Relaxed crystal structures

Cu3AsP (I4mm), relaxed in r2SCAN+rVV10:
{"group": "I4mm", "cell": {"a": 3.711, "c": 10.839}, "sites": [["Cu", "2a", 0, 0, 0], ["Cu", "4b", 0, 0.5, 0.1706], ["As", "2a", 0, 0, 0.5116], ["P", "2a", 0, 0, 0.7927]]}

Cu3AsP (P-3m1), relaxed in r2SCAN+rVV10:
{"group": "P-3m1", "cell": {"a": 3.869, "c": 23.315}, "sites": [["P", "2d", "1/3", "2/3", 0.0669], ["Cu", "2d", "2/3", "1/3", 0.034], ["Cu", "2c", 0, 0, 0.0989], ["P", "2c", 0, 0, 0.1999], ["Cu", "2d", "1/3", "2/3", 0.1674], ["Cu", "2d", "2/3", "1/3", 0.2335], ["As", "2d", "2/3", "1/3", 0.3396], ["Cu", "2c", 0, 0, 0.2988], ["Cu", "2d", "1/3", "2/3", 0.3728], ["As", "2d", "1/3", "2/3", 0.4738]]}

Cu3AsP (Cmcm), relaxed in r2SCAN+rVV10:
{"group": "Cmcm", "cell": {"a": 3.883, "b": 20.69, "c": 3.741}, "sites": [["As", "4c", 0, 0.0413, 0.25], ["Cu", "4c", 0, 0.6099, 0.25], ["Cu", "4c", 0, 0.8732, 0.25], ["P", "4c", 0, 0.3177, 0.25], ["Cu", "4c", 0, 0.7484, 0.25]]}

Cu3AsP (P42/nmc), relaxed in r2SCAN+rVV10:
{"group": "P4_2/nmc", "origin": 1, "cell": {"a": 7.586, "c": 10.916}, "sites": [["Cu", "8g", 0, 0.2521, 0.1396], ["Cu", "8g", 0, 0.2474, 0.3748], ["Cu", "8g", 0, 0.254, 0.635], ["P", "4c", 0, 0, 0.2502], ["P", "4d", 0, 0.5, 0.2618], ["As", "8f", 0.2397, 0.2397, 0]]}

Cu2As (Fm-3m), relaxed in r2SCAN+rVV10:
{"group": "Fm-3m", "cell": {"a": 5.637}, "sites": [["As", "4a", 0, 0, 0], ["Cu", "8c", 0.25, 0.25, 0.25]]}

Cu3AsP (P-3m1), relaxed in r2SCAN+rVV10:
{"group": "P-3m1", "cell": {"a": 3.86, "c": 91.444}, "sites": [["P", "2d", "1/3", "2/3", 0.0171], ["Cu", "2d", "2/3", "1/3", 0.0086], ["Cu", "2c", 0, 0, 0.0255], ["P", "2c", 0, 0, 0.0512], ["Cu", "2d", "1/3", "2/3", 0.0427], ["Cu", "2d", "2/3", "1/3", 0.0596], ["P", "2d", "2/3", "1/3", 0.0853], ["Cu", "2c", 0, 0, 0.0768], ["Cu", "2d", "1/3", "2/3", 0.0937], ["P", "2d", "1/3", "2/3", 0.1194], ["Cu", "2d", "2/3", "1/3", 0.111], ["Cu", "2c", 0, 0, 0.1278], ["P", "2c", 0, 0, 0.1535], ["Cu", "2d", "1/3", "2/3", 0.1451], ["Cu", "2d", "2/3", "1/3", 0.1619], ["P", "2d", "2/3", "1/3", 0.1876], ["Cu", "2c", 0, 0, 0.1792], ["Cu", "2d", "1/3", "2/3", 0.196], ["P", "2d", "1/3", "2/3", 0.2217], ["Cu", "2d", "2/3", "1/3", 0.2133], ["Cu", "2c", 0, 0, 0.2301], ["P", "2c", 0, 0, 0.2558], ["Cu", "2d", "1/3", "2/3", 0.2474], ["Cu", "2d", "2/3", "1/3", 0.264], ["As", "2d", "2/3", "1/3", 0.2914], ["Cu", "2c", 0, 0, 0.2809], ["Cu", "2d", "1/3", "2/3", 0.3016], ["As", "2d", "1/3", "2/3", 0.3284], ["Cu", "2d", "2/3", "1/3", 0.318], ["Cu", "2c", 0, 0, 0.3387], ["As", "2c", 0, 0, 0.3653], ["Cu", "2d", "1/3", "2/3", 0.3551], ["Cu", "2d", "2/3", "1/3", 0.3761], ["As", "2d", "2/3", "1/3", 0.4026], ["Cu", "2c", 0, 0, 0.3922], ["Cu", "2d", "1/3", "2/3", 0.4113], ["As", "2d", "1/3", "2/3", 0.4372], ["As", "2d", "2/3", "1/3", 0.4507], ["As", "2c", 0, 0, 0.4744], ["As", "2d", "1/3", "2/3", 0.488]]}

Cu3AsP (P-3m1), relaxed in r2SCAN+rVV10:
{"group": "P-3m1", "cell": {"a": 3.955, "c": 11.322}, "sites": [["P", "2d", "1/3", "2/3", 0.1805], ["Cu", "2c", 0, 0, 0.126], ["Cu", "2d", "2/3", "1/3", 0.0233], ["Cu", "2d", "2/3", "1/3", 0.2423], ["As", "2d", "2/3", "1/3", 0.4506]]}

Cu3AsP (P4/nmm), relaxed in r2SCAN+rVV10:
{"group": "P4/nmm", "origin": 1, "cell": {"a": 3.762, "c": 10.315}, "sites": [["Cu", "2a", 0, 0, 0], ["P", "2c", 0, 0.5, 0.1357], ["Cu", "4f", 0, 0, 0.2668], ["As", "2c", 0, 0.5, 0.5769]]}

Cu3AsP (Cmcm), relaxed in r2SCAN+rVV10:
{"group": "Cmcm", "cell": {"a": 5.445, "b": 29.734, "c": 3.853}, "sites": [["As", "4c", 0, 0.0246, 0.25], ["Cu", "8g", 0.2454, 0.0908, 0.25], ["As", "4c", 0, 0.4172, 0.25], ["P", "4c", 0, 0.1549, 0.25], ["Cu", "8g", 0.2496, 0.8479, 0.25], ["P", "4c", 0, 0.2834, 0.25], ["Cu", "8g", 0.2513, 0.219, 0.25]]}

Cu3AsP (R-3m), relaxed in r2SCAN+rVV10:
{"group": "R-3m", "cell": {"a": 3.803, "c": 69.372}, "sites": [["P", "6c", 0, 0, 0.3561], ["Cu", "6c", 0, 0, 0.6779], ["Cu", "6c", 0, 0, 0.0342], ["P", "6c", 0, 0, 0.0681], ["Cu", "6c", 0, 0, 0.3899], ["Cu", "6c", 0, 0, 0.747], ["As", "6c", 0, 0, 0.783], ["Cu", "6c", 0, 0, 0.1011], ["Cu", "6c", 0, 0, 0.4656], ["As", "6c", 0, 0, 0.1558]]}

Cu3AsP (R-3m), relaxed in r2SCAN+rVV10:
{"group": "R-3m", "cell": {"a": 3.883, "c": 69.29}, "sites": [["P", "6c", 0, 0, 0.6891], ["Cu", "6c", 0, 0, 0.3448], ["Cu", "6c", 0, 0, 0.0332], ["P", "6c", 0, 0, 0.0672], ["Cu", "6c", 0, 0, 0.7229], ["Cu", "6c", 0, 0, 0.4114], ["As", "6c", 0, 0, 0.4472], ["Cu", "6c", 0, 0, 0.1004], ["Cu", "6c", 0, 0, 0.791], ["As", "6c", 0, 0, 0.8247]]}

Cu6AsP2 (P-3m1), relaxed in r2SCAN+rVV10:
{"group": "P-3m1", "cell": {"a": 3.874, "c": 9.59}, "sites": [["As", "1a", 0, 0, 0], ["Cu", "2d", "1/3", "2/3", 0.0983], ["P", "2d", "1/3", "2/3", 0.3376], ["Cu", "2c", 0, 0, 0.2602], ["Cu", "2d", "2/3", "1/3", 0.4172]]}

Cu3AsP (P-3m1), relaxed in r2SCAN+rVV10:
{"group": "P-3m1", "cell": {"a": 3.827, "c": 47.151}, "sites": [["Cu", "2c", 0, 0, 0.0997], ["Cu", "2c", 0, 0, 0.1968], ["Cu", "2c", 0, 0, 0.2964], ["Cu", "2d", "1/3", "2/3", 0.1297], ["Cu", "2d", "1/3", "2/3", 0.2302], ["Cu", "2d", "1/3", "2/3", 0.3311], ["Cu", "2d", "1/3", "2/3", 0.4365], ["Cu", "2d", "1/3", "2/3", 0.4871], ["Cu", "2d", "1/3", "2/3", 0.589], ["Cu", "2d", "1/3", "2/3", 0.6393], ["Cu", "2d", "1/3", "2/3", 0.7364], ["Cu", "2d", "1/3", "2/3", 0.8368], ["As", "2c", 0, 0, 0.0494], ["As", "2d", "1/3", "2/3", 0.0232], ["As", "2d", "1/3", "2/3", 0.3856], ["As", "2d", "1/3", "2/3", 0.538], ["P", "2c", 0, 0, 0.2463], ["P", "2d", "1/3", "2/3", 0.1801], ["P", "2d", "1/3", "2/3", 0.6869], ["P", "2d", "1/3", "2/3", 0.8864]]}

Cu2As (P63/mmc), relaxed in r2SCAN+rVV10:
{"group": "P6_3/mmc", "cell": {"a": 3.841, "c": 7.163}, "sites": [["As", "2c", "1/3", "2/3", 0.25], ["Cu", "4f", "1/3", "2/3", 0.584]]}
